Relaxed structures: Fddd Ag2SO4(011) on R-3m Ba3V2O8(01-12)

1 cell of Ag2SO4(011) on 1 of Ba3V2O8(01-12), with [100] along [2-1-10]; the film is strained by −0.4% and −3.3% in the plane and +3.4% along its normal. The learned potential PET-MAD placed the film on the substrate, for up to three pairs of terminations. DFT then relaxed up to 6 Å on each side of the interface, with the rest of the substrate held and the rest of the film rigid, and the same atoms of each slab alone.

The interface (20 Ag, 12 Ba, 72 O, 10 S and 8 V atoms), relaxed in r2SCAN+rVV10:
122
Lattice="5.7508 0 0 0 7.8337 0 0 0 51.2" pbc="T T F"
O 5.738 6.183 6.704
Ba 2.868 5.485 7.272
O 5.718 1.034 7.512
V 5.741 7.279 7.995
O 1.462 3.849 8.804
O 4.288 3.852 8.808
O 1.448 7.022 8.942
Ba 2.883 1.533 9.034
O 4.303 7.007 8.963
V 0 3.64 9.681
O 0.001 2.114 10.44
Ba 2.877 5.387 10.789
O 0 4.824 10.928
O 2.874 0.279 11.36
Ba 0.001 7.557 11.517
O 2.877 3.012 11.857
V 2.875 1.482 12.582
O 1.476 5.928 13.277
O 4.274 5.928 13.277
Ba 0 3.612 13.419
O 1.476 1.297 13.561
O 4.274 1.297 13.561
V 2.875 5.742 14.255
O 2.875 4.199 14.977
Ba 0 7.494 15.268
O 2.875 6.955 15.471
O 0 2.38 15.877
Ba 2.875 1.841 16.08
O 0 5.136 16.371
V 0 3.593 17.093
O 1.399 0.205 17.787
O 4.352 0.205 17.787
Ba 2.875 5.723 17.93
O 1.399 3.407 18.072
O 4.352 3.407 18.072
V 0 0.019 18.766
O 5.739 6.308 19.462
Ba 2.883 1.765 19.77
O 0.002 1.208 19.997
O 2.886 4.523 20.439
Ba 5.741 3.973 20.572
O 2.757 7.238 20.907
V 2.889 5.724 21.665
O 1.47 2.406 22.218
O 4.277 2.236 22.29
Ba 0.145 7.817 22.446
O 4.373 5.576 22.524
O 1.505 5.492 22.664
V 2.833 2.123 23.208
O 2.606 0.499 23.757
Ba 5.656 3.856 24.216
O 2.924 3.291 24.425
Ag 2.653 5.544 24.973
O 5.687 1.511 25.542
Ag 3.538 0.252 25.615
O 0.404 6.1 25.745
O 4.373 4.726 26.606
O 1.262 3.17 26.691
S 0.634 1.831 26.82
S 5.313 5.833 26.938
O 1.67 0.826 27.125
O 4.521 7.06 27.277
O 5.397 1.87 27.943
Ag 3.303 3 28.082
O 0.372 5.521 28.129
Ag 2.363 6.809 28.412
Ag 0.819 3.636 29.42
Ag 5.343 0.062 29.548
O 3.207 1.052 29.722
O 2.953 4.948 29.722
O 4.645 3.641 30.83
O 1.529 7.548 30.815
S 2.371 0.93 30.942
S 3.809 4.86 30.939
O 1.54 2.153 31.062
O 4.66 6.069 31.051
O 3.221 0.85 32.159
O 2.975 4.75 32.161
Ag 5.303 2.052 32.451
Ag 0.888 5.965 32.453
Ag 2.428 2.908 33.517
Ag 3.761 6.823 33.513
O 0.099 0.205 33.804
O 0.343 4.116 33.812
O 4.404 2.794 34.903
O 1.769 6.721 34.918
S 0.934 0.106 35.027
S 5.246 4.01 35.03
O 1.785 1.315 35.139
O 4.415 5.233 35.15
O 0.346 3.93 36.247
O 0.099 7.83 36.249
Ag 3.764 1.211 36.541
Ag 2.427 5.132 36.539
Ag 0.885 2.07 37.601
Ag 5.303 5.988 37.605
O 2.974 3.285 37.892
O 3.218 7.196 37.901
O 4.645 1.967 39.006
O 1.529 5.874 38.991
S 3.809 3.186 39.116
S 2.371 7.09 39.118
O 1.54 0.479 39.238
O 4.66 4.395 39.227
O 2.957 3.096 40.332
O 3.215 6.984 40.338
Ag 5.271 0.449 40.695
Ag 0.892 4.384 40.705
Ag 2.281 1.224 41.672
Ag 3.857 5.128 41.688
O 0.23 2.573 42.043
O 0.169 6.468 42.045
O 4.3 1.19 43.083
O 1.85 5.119 43.136
S 5.166 2.379 43.285
S 0.971 6.304 43.301
O 4.289 3.576 43.472
O 1.835 7.513 43.471
Ag 2.287 2.912 44.112
Ag 3.841 6.847 44.108
O 0.276 2.187 44.46
O 0.099 6.127 44.469

The strained slab of Fddd Ag2SO4(011) alone (20 Ag, 40 O and 10 S atoms), relaxed in r2SCAN+rVV10:
70
Lattice="5.7508 0 0 0 7.8337 0 0 0 32" pbc="T T F"
O 0.103 1.877 6.571
O 0.25 5.809 6.587
Ag 3.849 1.117 6.92
Ag 2.269 5.067 6.912
O 1.825 0.48 7.578
O 4.275 4.423 7.597
S 0.968 1.696 7.746
S 5.163 5.612 7.779
O 1.85 2.878 7.917
O 4.317 6.812 8.012
O 0.155 1.536 8.996
O 0.253 5.396 9.001
Ag 3.837 2.855 9.349
Ag 2.275 6.77 9.348
Ag 5.304 7.553 10.35
Ag 0.908 3.608 10.355
O 3.235 0.982 10.691
O 2.978 4.916 10.696
O 4.665 3.596 11.804
O 1.55 7.503 11.789
S 2.391 0.885 11.916
S 3.83 4.816 11.913
O 1.56 2.109 12.036
O 4.681 6.025 12.025
O 3.242 0.805 13.133
O 2.995 4.705 13.135
Ag 5.323 2.008 13.425
Ag 0.909 5.92 13.427
Ag 2.448 2.863 14.491
Ag 3.781 6.779 14.487
O 0.119 0.161 14.778
O 0.363 4.071 14.787
O 4.425 2.749 15.877
O 1.79 6.676 15.892
S 0.955 0.062 16.002
S 5.267 3.965 16.004
O 1.806 1.271 16.113
O 4.436 5.189 16.124
O 0.366 3.885 17.221
O 0.12 7.785 17.223
Ag 3.784 1.167 17.515
Ag 2.448 5.088 17.513
Ag 0.906 2.025 18.575
Ag 5.323 5.943 18.58
O 2.994 3.241 18.866
O 3.238 7.151 18.875
O 4.665 1.922 19.98
O 1.55 5.829 19.965
S 3.83 3.142 20.09
S 2.391 7.045 20.092
O 1.56 0.435 20.213
O 4.681 4.351 20.202
O 2.977 3.051 21.306
O 3.236 6.94 21.312
Ag 5.292 0.405 21.669
Ag 0.912 4.34 21.68
Ag 2.302 1.18 22.646
Ag 3.877 5.084 22.663
O 0.251 2.529 23.017
O 0.19 6.424 23.02
O 4.32 1.146 24.057
O 1.871 5.074 24.11
S 5.187 2.335 24.259
S 0.992 6.259 24.276
O 4.309 3.532 24.447
O 1.856 7.469 24.446
Ag 2.308 2.867 25.087
Ag 3.861 6.803 25.082
O 0.296 2.143 25.434
O 0.119 6.082 25.444
